Relaxed structures from a DFT study of a Ge dangling bond (backed by three Ge) near the interface of GeO2 on Ge(001)

They can include metastable forms and reference structures, such as a clean host or a free molecule. Learned potentials proposed many of the starting structures, and made any amorphous part.

A reaction's end (Ge124H6O63, charge +1, net moment 1 μB), relaxed in r2SCAN:
193
Lattice="11.3532 0 0 0 11.3532 0 0.4811 -0.3806 28.5721" pbc="T T T"
O 4.961 4.903 0.211
O 5.803 0.563 0.556
O 8.622 8.193 0.794
O 3.171 2.813 0.85
H 11.194 5.399 1.018
Ge 2.069 7.747 1.024
Ge 4.091 9.373 1.093
Ge 7.255 1.297 1.294
Ge 9.802 9.435 1.318
Ge 2.033 1.584 1.488
Ge 4.364 3.922 1.549
Ge 10.217 4.34 1.52
H 2.446 6.221 1.677
Ge 7.472 7.111 1.675
Ge 0.24 8.371 2.648
Ge 0.196 2.704 2.744
Ge 3.162 11.111 2.719
Ge 8.637 11.145 2.656
Ge 5.734 8.43 2.78
Ge 6 2.703 2.854
Ge 3.119 5.397 3.019
Ge 8.776 5.576 3.02
Ge 10.08 1.245 4.09
Ge 1.556 9.876 4.129
Ge 4.51 1.232 4.181
Ge 7.214 9.829 4.174
Ge 1.507 4.096 4.284
Ge 7.294 4.155 4.313
Ge 4.459 6.993 4.274
Ge 10.251 7.022 4.261
Ge 3.055 2.682 5.594
Ge 8.727 2.671 5.619
Ge 2.964 8.431 5.596
Ge 8.712 8.439 5.58
Ge 0.129 11.232 5.585
Ge 5.841 5.541 5.703
Ge 0.206 5.574 5.728
Ge 5.886 11.232 5.677
Ge 1.577 1.29 6.992
Ge 7.299 7.013 7.015
Ge 4.422 9.809 7.028
Ge 7.305 1.293 7.073
Ge 4.419 4.109 7.077
Ge 10.111 4.118 7.054
Ge 1.634 6.995 7.089
Ge 10.091 9.836 7.053
Ge 8.682 5.568 8.437
Ge 2.995 11.238 8.426
Ge 8.699 -0.114 8.516
Ge 0.201 2.713 8.463
Ge 5.867 2.707 8.48
Ge 3.033 5.558 8.51
Ge 0.166 8.403 8.468
Ge 5.86 8.402 8.457
Ge 4.405 1.293 9.857
Ge 10.143 1.308 9.9
Ge 1.594 4.131 9.905
Ge 7.276 4.167 9.859
Ge 4.468 6.984 9.901
Ge 10.091 6.973 9.871
Ge 1.605 9.819 9.856
Ge 7.252 9.821 9.905
Ge 0.213 -0.135 11.304
Ge 5.787 -0.121 11.302
Ge 3.029 2.71 11.327
Ge 8.718 2.781 11.27
Ge 5.866 5.545 11.322
Ge 11.509 5.561 11.302
Ge 3.034 8.429 11.293
Ge 8.677 8.386 11.317
Ge 7.214 1.387 12.586
Ge 1.639 1.25 12.738
Ge 1.599 7.002 12.658
Ge 7.252 6.97 12.743
Ge 10.145 9.797 12.698
Ge 4.435 4.148 12.751
Ge 10.116 4.158 12.758
Ge 4.394 9.834 12.787
Ge 8.636 -0.044 13.903
Ge 11.579 2.685 14.111
Ge 2.978 5.597 14.11
Ge 5.865 2.718 14.166
Ge 8.696 5.602 14.188
Ge 0.241 8.377 14.157
Ge 5.795 8.365 14.17
Ge 3.004 -0.117 14.303
Ge 7.321 9.86 15.329
Ge 10.068 1.242 15.379
Ge 1.634 4.122 15.51
Ge 7.267 4.171 15.578
Ge 4.28 7.026 15.631
Ge 10.188 6.963 15.598
Ge 4.537 1.265 15.67
Ge 1.563 9.778 15.744
Ge 9.169 8.95 16.6
Ge 10.893 10.774 16.749
Ge 8.942 2.869 16.802
Ge 6.039 -0.226 16.921
Ge 3.344 3.039 16.936
Ge 11.361 5.256 16.931
Ge 5.651 5.468 16.907
O 10.119 4.062 17.317
Ge 2.96 8.403 17.298
O 4.498 4.262 17.533
H 6.929 0.621 17.826
O 6.387 6.462 18.187
O 8.397 8.851 18.203
O 8.435 2.152 18.341
H 0.585 5.596 18.284
O 10.792 0.178 18.363
O 2.526 2.472 18.396
Ge 4.705 9.735 18.407
O 2.091 7.42 18.566
O 3.953 -0.245 19.238
O 10.675 7.507 19.308
O 6.725 3.919 19.558
O 1.112 9.744 19.628
Ge 9.203 8.409 19.69
O 5.515 8.762 19.657
Ge 8.225 3.026 19.835
Ge 6.364 7.237 19.764
Ge 0.956 8.009 19.782
Ge 11.091 10.799 19.916
Ge 2.603 2.985 20.067
O 9.627 4 20.154
O 3.832 4.202 20.282
O 1.111 3.788 20.441
O 7.967 7.472 20.468
O 9.742 9.848 20.538
Ge 5.493 4.427 20.72
Ge 3.959 0.246 20.905
O 5.638 6.154 20.944
O 11.54 0.729 20.969
O 2.868 1.589 21.077
O 8.023 1.931 21.177
O 5.591 0.702 21.332
Ge 10.949 3.91 21.291
O 1.234 7.617 21.458
O 3.477 10.232 21.864
O 10.851 5.461 22.04
Ge 6.544 1.931 22.118
O 5.853 3.541 22.183
O 10.707 2.765 22.578
O 5.683 8.446 22.571
Ge 11.245 1.108 22.651
Ge 0.411 6.742 22.749
O 10.039 0.013 23.214
Ge 4.389 9.503 23.156
O 3.413 2.815 23.634
O 10.453 7.578 23.605
O 1.278 0.977 23.711
O 7.705 6.447 23.665
Ge 6.113 7.191 23.745
O 6.923 1.551 23.76
O 1.704 6.215 23.803
O 4.678 6.139 23.897
H 3.944 3.514 24.035
O 3.194 8.608 24.06
O 4.962 10.83 24.146
Ge 3.177 6.91 24.472
Ge 6.505 0.101 24.63
Ge 2.096 2.233 24.614
Ge 9.235 6.733 24.575
O 7.875 10.369 24.557
Ge 9.45 -0.218 24.85
O 0.991 3.555 24.883
O 10.008 5.229 25.047
O 6.01 8.211 25.182
O 10.381 9.867 25.58
H 9.387 1.054 25.665
Ge 11.202 4.314 25.945
O 8.732 7.613 26.018
O 2.775 1.543 26.074
O 3.057 6.648 26.198
O 6.397 0.649 26.29
O 1.672 10.216 26.439
Ge 7.088 7.982 26.522
O 11.77 7.752 26.658
O 10.354 3.008 26.767
Ge 11.495 9.464 26.821
Ge 2.646 0.141 27.088
O 0.773 5.149 27.187
O 6.399 6.575 27.29
Ge 1.663 6.675 27.286
O 4.186 10.72 27.445
O 6.92 9.422 27.508
Ge 5.931 10.892 27.542
O 8.059 4.269 27.708
Ge 9.366 3.199 28.212
O 10.891 9.842 28.425
O 8.673 1.599 28.529
Ge 6.951 5.407 28.473
O 1.818 0.591 28.562

A reaction's end (Ge124H6O63, charge +1, net moment 1 μB), relaxed in r2SCAN:
193
Lattice="11.3532 0 0 0 11.3532 0 0.4811 -0.3806 28.5721" pbc="T T T"
O 5.047 4.801 0.124
O 5.78 0.569 0.555
O 3.171 2.83 0.849
O 8.628 8.266 0.757
H 11.182 5.381 0.996
Ge 3.958 9.339 1.073
Ge 2.097 7.511 1.21
Ge 7.203 1.355 1.284
Ge 9.829 9.504 1.318
Ge 2.035 1.6 1.478
Ge 4.285 4.035 1.533
Ge 10.237 4.29 1.49
Ge 7.747 6.914 1.467
H 6.482 7.586 2.225
Ge 0.25 8.386 2.635
Ge 8.607 11.196 2.641
Ge 2.917 5.677 2.703
Ge 3.139 11.12 2.717
Ge 0.218 2.709 2.755
Ge 5.92 2.775 2.831
Ge 5.4 8.68 2.99
Ge 8.867 5.521 3.062
Ge 10.064 1.272 4.09
Ge 1.531 9.899 4.138
Ge 4.487 1.263 4.172
Ge 1.561 4.212 4.172
Ge 7.207 9.879 4.183
Ge 7.253 4.175 4.299
Ge 4.334 6.927 4.284
Ge 10.259 7.078 4.268
Ge 3.022 2.745 5.54
Ge 8.705 2.704 5.61
Ge 2.92 8.44 5.613
Ge 8.678 8.451 5.579
Ge 0.103 11.259 5.588
Ge 0.218 5.594 5.695
Ge 5.808 5.574 5.691
Ge 5.865 11.274 5.682
Ge 1.564 1.341 6.96
Ge 10.107 4.151 7.029
Ge 7.263 7.032 7.013
Ge 4.398 9.832 7.019
Ge 10.063 9.857 7.046
Ge 7.29 1.328 7.076
Ge 4.4 4.124 7.061
Ge 1.595 7.013 7.105
Ge 2.972 -0.079 8.404
Ge 0.182 2.739 8.448
Ge 8.667 5.591 8.42
Ge 8.678 -0.092 8.513
Ge 5.842 2.731 8.477
Ge 3.016 5.576 8.502
Ge 5.835 8.428 8.454
Ge 11.483 8.425 8.474
Ge 7.26 4.192 9.849
Ge 1.585 9.849 9.84
Ge 4.385 1.312 9.851
Ge 10.126 1.332 9.891
Ge 1.575 4.15 9.899
Ge 4.447 7.004 9.896
Ge 10.061 6.991 9.873
Ge 7.231 9.842 9.903
Ge 0.194 -0.113 11.297
Ge 5.765 -0.102 11.299
Ge 3.009 2.728 11.322
Ge 8.697 2.8 11.264
Ge 5.849 5.566 11.317
Ge 11.489 5.578 11.298
Ge 8.652 8.405 11.319
Ge 3.011 8.452 11.282
Ge 7.196 1.404 12.584
Ge 1.622 1.265 12.735
Ge 4.418 4.163 12.745
Ge 1.581 7.02 12.652
Ge 7.23 6.987 12.745
Ge 10.127 9.815 12.692
Ge 10.097 4.173 12.754
Ge 4.374 9.849 12.784
Ge 8.619 -0.028 13.903
Ge 11.563 2.7 14.107
Ge 2.961 5.612 14.107
Ge 5.844 2.732 14.165
Ge 8.677 5.616 14.187
Ge 5.774 8.381 14.173
Ge 11.578 8.393 14.151
Ge 2.984 -0.105 14.302
Ge 7.305 9.876 15.33
Ge 10.057 1.255 15.378
Ge 1.618 4.134 15.51
Ge 7.249 4.182 15.577
Ge 4.262 7.036 15.634
Ge 10.173 6.978 15.591
Ge 4.517 1.275 15.672
Ge 1.548 9.786 15.745
Ge 9.154 8.962 16.6
Ge 8.93 2.882 16.796
Ge 10.88 10.784 16.751
Ge 6.019 -0.217 16.926
Ge 3.325 3.048 16.943
Ge 11.344 5.271 16.928
Ge 5.634 5.476 16.91
O 10.089 4.092 17.313
Ge 2.941 8.407 17.306
O 4.484 4.267 17.535
H 6.907 0.631 17.833
O 6.37 6.458 18.196
O 8.387 8.846 18.204
O 8.444 2.151 18.335
H 0.568 5.608 18.282
O 10.799 0.179 18.369
O 2.51 2.481 18.405
Ge 4.695 9.73 18.412
O 2.078 7.42 18.576
O 3.947 -0.254 19.251
O 10.665 7.504 19.327
O 6.753 3.92 19.566
Ge 9.192 8.41 19.694
O 5.499 8.754 19.664
O 1.105 9.736 19.656
Ge 8.248 3.016 19.837
Ge 6.352 7.231 19.776
Ge 0.947 8 19.801
Ge 11.085 10.797 19.924
Ge 2.613 2.971 20.083
O 9.656 3.978 20.167
O 3.86 4.17 20.289
O 1.136 3.784 20.491
O 7.956 7.474 20.474
O 9.726 9.854 20.535
Ge 5.517 4.41 20.73
Ge 3.967 0.232 20.919
O 11.531 0.728 20.977
O 5.642 6.138 20.958
O 2.867 1.569 21.084
O 8.04 1.905 21.165
O 5.6 0.696 21.331
Ge 10.962 3.886 21.323
O 1.232 7.591 21.473
O 3.488 10.219 21.881
Ge 6.57 1.909 22.12
O 10.862 5.43 22.086
O 5.89 3.526 22.193
O 10.7 2.736 22.603
O 5.675 8.411 22.568
Ge 11.26 1.085 22.668
Ge 0.412 6.729 22.775
O 10.086 -0.04 23.242
Ge 4.405 9.49 23.17
O 3.448 2.808 23.62
O 10.439 7.56 23.615
O 1.31 0.971 23.706
O 7.697 6.414 23.687
O 6.978 1.518 23.752
Ge 6.106 7.168 23.754
O 4.665 6.132 23.948
O 1.695 6.242 23.863
H 3.958 3.532 24.005
O 3.212 8.615 24.098
O 5.006 10.823 24.132
Ge 3.174 6.923 24.534
Ge 6.55 0.078 24.634
Ge 2.13 2.232 24.601
Ge 9.233 6.704 24.588
O 7.912 10.332 24.584
Ge 9.505 -0.293 24.879
O 1.032 3.563 24.86
O 10.031 5.215 25.067
O 6.022 8.226 25.168
O 10.411 9.761 25.591
H 9.468 0.97 25.711
Ge 11.244 4.298 25.939
O 8.726 7.568 26.042
O 2.808 1.547 26.063
O 6.425 0.635 26.289
O 3.068 6.677 26.263
O 1.662 10.244 26.415
Ge 7.088 7.993 26.513
O 10.417 2.966 26.751
O 0.455 7.745 26.888
Ge 11.525 9.459 26.87
Ge 2.662 0.144 27.074
O 0.805 5.115 27.196
O 6.369 6.585 27.27
Ge 1.716 6.621 27.411
O 4.194 10.699 27.406
O 6.918 9.415 27.518
Ge 5.933 10.888 27.541
O 8.129 4.27 27.555
Ge 9.384 3.176 28.16
Ge 6.975 5.344 28.332
O 10.858 9.945 28.425
O 1.837 0.594 28.549
O 8.628 1.613 28.496

A reaction's end (Ge124H6O63, charge +1, net moment 1 μB), relaxed in r2SCAN:
193
Lattice="11.3532 0 0 0 11.3532 0 0.4811 -0.3806 28.5721" pbc="T T T"
O 5.011 4.826 0.109
H 4.365 9.272 0.054
O 5.792 0.562 0.586
O 3.163 2.826 0.828
O 8.577 8.229 0.791
H 11.153 5.426 1.02
Ge 7.212 1.367 1.3
Ge 2.03 7.43 1.268
Ge 9.762 9.474 1.301
Ge 1.968 1.647 1.433
Ge 4.284 4.027 1.509
Ge 10.183 4.357 1.516
Ge 3.865 9.161 1.476
Ge 7.452 7.106 1.648
Ge 8.606 11.191 2.648
Ge 2.942 5.638 2.745
Ge 0.199 8.393 2.65
Ge 3.057 11.173 2.697
Ge 0.178 2.75 2.752
Ge 5.92 2.784 2.831
Ge 5.736 8.353 2.854
Ge 8.745 5.59 3.018
Ge 4.492 1.251 4.147
Ge 10.073 1.261 4.083
Ge 1.526 9.876 4.139
Ge 1.554 4.195 4.184
Ge 7.189 9.859 4.161
Ge 7.264 4.166 4.31
Ge 4.4 6.905 4.271
Ge 10.218 7.043 4.255
Ge 3.024 2.723 5.534
Ge 8.713 2.686 5.605
Ge 2.963 8.42 5.581
Ge 8.68 8.455 5.569
Ge 0.117 11.252 5.589
Ge 5.816 5.543 5.713
Ge 0.205 5.584 5.686
Ge 5.856 11.251 5.66
Ge 1.572 1.329 6.963
Ge 10.109 4.136 7.027
Ge 7.275 7.023 7.007
Ge 4.404 9.818 7.013
Ge 10.07 9.845 7.039
Ge 7.288 1.306 7.055
Ge 4.399 4.099 7.063
Ge 1.61 7.003 7.072
Ge 2.98 -0.094 8.403
Ge 0.186 2.728 8.446
Ge 8.675 5.58 8.417
Ge 5.844 8.415 8.448
Ge 8.682 -0.104 8.501
Ge 5.849 2.71 8.471
Ge 3.013 5.561 8.49
Ge 0.147 8.411 8.456
Ge 4.394 1.296 9.849
Ge 7.266 4.176 9.84
Ge 1.591 9.835 9.833
Ge 10.129 1.318 9.883
Ge 1.581 4.137 9.895
Ge 4.452 6.988 9.883
Ge 10.077 6.979 9.862
Ge 7.241 9.828 9.896
Ge 0.199 -0.126 11.289
Ge 5.777 -0.116 11.295
Ge 3.018 2.715 11.317
Ge 8.704 2.788 11.257
Ge 5.854 5.552 11.307
Ge 11.497 5.566 11.293
Ge 3.02 8.437 11.272
Ge 8.665 8.392 11.31
Ge 7.205 1.391 12.58
Ge 1.591 7.007 12.645
Ge 1.629 1.252 12.728
Ge 4.428 4.151 12.74
Ge 10.104 4.16 12.747
Ge 7.238 6.973 12.733
Ge 10.136 9.804 12.688
Ge 4.384 9.835 12.776
Ge 8.628 -0.04 13.899
Ge 11.57 2.686 14.1
Ge 2.971 5.601 14.101
Ge 11.589 8.382 14.144
Ge 5.855 2.721 14.161
Ge 8.683 5.603 14.177
Ge 5.783 8.367 14.165
Ge 2.993 -0.118 14.295
Ge 7.314 9.861 15.324
Ge 10.065 1.244 15.376
Ge 1.627 4.121 15.501
Ge 7.26 4.17 15.574
Ge 4.27 7.024 15.63
Ge 10.182 6.965 15.579
Ge 4.526 1.264 15.666
Ge 1.558 9.774 15.742
Ge 9.164 8.945 16.592
Ge 10.888 10.769 16.743
Ge 8.944 2.875 16.797
Ge 6.032 -0.226 16.917
Ge 3.333 3.037 16.937
Ge 11.357 5.264 16.916
Ge 5.642 5.464 16.905
O 10.11 4.079 17.315
Ge 2.954 8.4 17.308
O 4.49 4.258 17.531
H 6.924 0.626 17.817
O 6.377 6.451 18.188
O 8.404 8.824 18.198
O 8.456 2.153 18.34
H 0.589 5.618 18.262
O 10.798 0.163 18.361
O 2.514 2.472 18.398
Ge 4.711 9.725 18.41
O 2.096 7.426 18.59
O 3.962 11.094 19.248
O 10.684 7.495 19.34
O 6.749 3.914 19.563
Ge 9.203 8.393 19.692
O 5.518 8.749 19.66
O 1.11 9.741 19.673
Ge 8.251 3.023 19.837
Ge 6.361 7.22 19.769
Ge 0.963 8.004 19.814
Ge 11.079 10.792 19.921
Ge 2.609 2.962 20.076
O 9.646 4.004 20.171
O 3.857 4.159 20.29
O 1.129 3.777 20.473
O 7.966 7.454 20.467
O 9.723 9.843 20.533
Ge 5.513 4.405 20.728
Ge 3.974 0.231 20.915
O 5.636 6.134 20.947
O 11.499 0.737 20.968
O 2.856 1.555 21.073
O 8.047 1.912 21.166
O 5.603 0.706 21.329
Ge 10.963 3.9 21.315
O 1.254 7.595 21.487
O 3.506 10.219 21.883
Ge 6.578 1.913 22.12
O 10.884 5.44 22.088
O 5.89 3.527 22.194
O 10.695 2.754 22.596
O 5.692 8.412 22.579
Ge 11.23 1.097 22.658
Ge 0.427 6.737 22.788
O 10.041 -0.007 23.241
Ge 4.424 9.496 23.174
O 3.409 2.821 23.594
O 10.451 7.573 23.616
O 1.278 0.968 23.698
O 7.711 6.427 23.709
O 6.991 1.522 23.751
Ge 6.12 7.179 23.777
O 1.704 6.254 23.888
H 3.933 3.527 23.991
O 4.677 6.143 23.964
O 3.225 8.628 24.102
O 5.021 10.829 24.139
Ge 3.189 6.939 24.544
Ge 6.558 0.094 24.65
Ge 2.107 2.227 24.587
Ge 9.245 6.734 24.607
O 7.921 10.348 24.635
Ge 9.52 -0.279 24.895
O 1.008 3.549 24.879
O 10.053 5.255 25.096
O 6.03 8.242 25.183
O 10.483 9.783 25.551
H 9.502 0.972 25.747
O 2.812 1.512 26.019
Ge 11.247 4.312 25.966
O 8.743 7.63 26.041
O 6.407 0.675 26.296
O 3.087 6.715 26.28
Ge 7.099 8.02 26.532
O 1.71 10.172 26.483
O 10.386 3.007 26.777
O 11.793 7.727 26.919
Ge 11.525 9.447 26.88
Ge 2.657 0.147 27.076
O 0.858 5.102 27.209
O 6.388 6.614 27.286
Ge 1.73 6.628 27.41
O 6.913 9.456 27.516
O 4.192 10.768 27.494
O 8.122 4.354 27.64
Ge 5.934 10.933 27.557
Ge 9.36 3.227 28.192
Ge 6.952 5.412 28.427
O 10.807 9.924 28.413
O 1.773 0.654 28.503
O 8.607 1.655 28.509

A reaction's end (Ge124H6O63, charge +1, net moment 1 μB), relaxed in r2SCAN:
193
Lattice="11.3532 0 0 0 11.3532 0 0.4811 -0.3806 28.5721" pbc="T T T"
O 10.865 9.94 0.001
O 5.037 4.87 0.179
O 5.793 0.519 0.541
O 8.701 8.206 0.812
O 3.188 2.858 0.882
H 11.217 5.395 0.973
Ge 4.079 9.361 1.182
Ge 7.199 1.323 1.298
Ge 9.876 9.432 1.375
Ge 2.039 1.628 1.493
Ge 10.245 4.351 1.52
Ge 4.334 4.031 1.563
Ge 7.496 7.155 1.673
Ge 2.282 7.677 1.835
Ge 8.655 11.19 2.644
Ge 3.156 11.143 2.738
Ge 0.233 2.75 2.782
Ge 5.762 8.452 2.827
Ge 5.952 2.755 2.866
Ge 3.023 5.6 2.886
Ge 0.193 8.41 2.874
Ge 8.789 5.596 3.015
Ge 10.114 1.268 4.101
Ge 4.513 1.256 4.204
Ge 1.605 9.933 4.239
Ge 7.257 9.852 4.186
Ge 1.584 4.174 4.264
Ge 7.316 4.161 4.316
Ge 4.51 6.963 4.311
Ge 10.221 6.996 4.368
Ge 3.061 2.717 5.605
Ge 8.75 2.684 5.629
Ge 3.032 8.436 5.637
Ge 8.703 8.453 5.638
Ge 5.877 5.537 5.742
Ge 0.133 11.273 5.651
Ge 5.912 11.253 5.685
Ge 0.242 5.56 5.767
Ge 1.6 1.333 7.025
Ge 7.324 1.312 7.087
Ge 4.44 4.114 7.101
Ge 10.134 4.117 7.082
Ge 1.657 7.013 7.109
Ge 7.302 7.019 7.063
Ge 4.462 9.831 7.061
Ge 10.101 9.849 7.09
Ge 3.016 -0.095 8.444
Ge 8.707 -0.098 8.542
Ge 0.212 2.724 8.505
Ge 5.884 2.715 8.503
Ge 3.05 5.569 8.53
Ge 8.707 5.577 8.462
Ge 0.186 8.416 8.492
Ge 5.873 8.413 8.498
Ge 4.424 1.304 9.88
Ge 10.152 1.316 9.932
Ge 1.608 4.148 9.929
Ge 7.291 4.179 9.879
Ge 4.475 6.994 9.93
Ge 10.111 6.982 9.893
Ge 1.623 9.838 9.872
Ge 7.268 9.833 9.933
Ge 0.224 -0.13 11.326
Ge 5.799 -0.112 11.325
Ge 3.04 2.719 11.341
Ge 8.726 2.793 11.295
Ge 5.878 5.553 11.343
Ge 11.523 5.571 11.326
Ge 3.041 8.441 11.313
Ge 8.694 8.393 11.333
Ge 7.222 1.399 12.607
Ge 1.604 7.015 12.679
Ge 10.153 9.8 12.716
Ge 1.649 1.262 12.753
Ge 4.44 4.154 12.764
Ge 10.126 4.169 12.78
Ge 7.269 6.977 12.758
Ge 4.404 9.843 12.804
Ge 8.646 -0.038 13.915
Ge 11.589 2.692 14.126
Ge 2.982 5.603 14.121
Ge 5.861 2.724 14.179
Ge 8.708 5.613 14.21
Ge 0.239 8.38 14.177
Ge 5.809 8.373 14.175
Ge 3.009 -0.108 14.313
Ge 7.324 9.873 15.339
Ge 10.078 1.246 15.391
Ge 1.634 4.134 15.528
Ge 7.264 4.178 15.579
Ge 4.295 7.028 15.625
Ge 10.194 6.971 15.636
Ge 4.535 1.27 15.687
Ge 1.562 9.789 15.744
Ge 9.171 8.971 16.613
Ge 8.924 2.862 16.789
Ge 10.905 10.787 16.772
Ge 3.342 3.046 16.945
Ge 5.654 5.471 16.91
Ge 6.024 11.121 16.934
Ge 11.352 5.242 16.963
O 10.086 4.064 17.314
Ge 2.949 8.385 17.264
O 4.509 4.259 17.535
H 6.9 0.598 17.866
O 6.39 6.459 18.197
O 8.379 8.899 18.212
O 8.411 2.123 18.319
H 0.56 5.508 18.34
O 10.835 0.177 18.399
O 2.511 2.497 18.41
Ge 4.67 9.723 18.395
O 2.059 7.343 18.472
O 3.913 -0.253 19.225
O 10.624 7.471 19.249
O 6.737 3.917 19.552
O 1.128 9.648 19.559
Ge 0.926 7.918 19.694
Ge 9.191 8.417 19.681
O 5.479 8.757 19.652
Ge 8.216 2.984 19.82
Ge 6.354 7.248 19.765
Ge 11.154 10.739 19.919
Ge 2.624 3.009 20.077
O 9.655 3.899 20.146
O 3.831 4.256 20.254
O 1.124 3.758 20.526
O 7.952 7.5 20.474
O 9.789 9.817 20.552
Ge 5.496 4.431 20.704
Ge 3.954 0.236 20.89
O 11.703 0.583 21.02
O 5.665 6.153 20.958
O 2.958 1.643 21.1
O 7.996 1.887 21.158
O 5.598 0.625 21.339
Ge 10.932 3.789 21.328
O 1.188 7.479 21.362
O 3.429 10.245 21.859
Ge 6.515 1.901 22.094
O 5.827 3.51 22.149
O 10.785 5.321 22.112
O 5.644 8.459 22.507
O 10.66 2.578 22.555
Ge 11.387 0.991 22.688
Ge 11.709 6.663 22.679
Ge 4.36 9.506 23.131
O 10.355 -0.224 23.369
O 7.657 6.416 23.541
O 10.416 7.529 23.534
Ge 6.079 7.175 23.642
O 1.483 1.027 23.654
O 3.423 3.039 23.669
O 1.663 6.176 23.734
O 6.863 1.561 23.751
O 4.655 6.107 23.783
O 3.167 8.576 24.008
H 4.038 3.61 24.145
O 4.947 10.801 24.152
Ge 3.157 6.866 24.346
Ge 9.167 6.685 24.47
O 7.894 10.398 24.456
Ge 6.495 0.088 24.605
Ge 2.153 2.322 24.613
O 0.89 3.515 24.822
Ge 9.432 -0.161 24.863
O 9.852 5.139 24.944
O 5.979 8.164 25.102
H 9.27 1.245 25.391
Ge 11.062 4.258 25.844
O 8.7 7.611 25.894
O 2.848 1.673 26.084
O 3.014 6.545 26.069
O 10.083 10.139 26.096
O 6.412 0.612 26.273
O 0.477 7.916 26.314
O 1.569 10.466 26.3
Ge 7.062 7.961 26.444
O 10.316 2.96 26.754
Ge 11.526 9.565 26.83
O 0.558 5.237 27.033
Ge 1.524 6.687 26.972
Ge 2.651 0.245 27.063
O 6.416 6.548 27.231
O 6.86 9.381 27.448
O 4.149 10.74 27.403
Ge 5.901 10.867 27.522
O 8.138 4.339 27.704
Ge 9.372 3.199 28.227
O 1.829 0.676 28.545
O 8.62 1.626 28.534
Ge 6.985 5.437 28.46
H 1.97 6.948 28.461
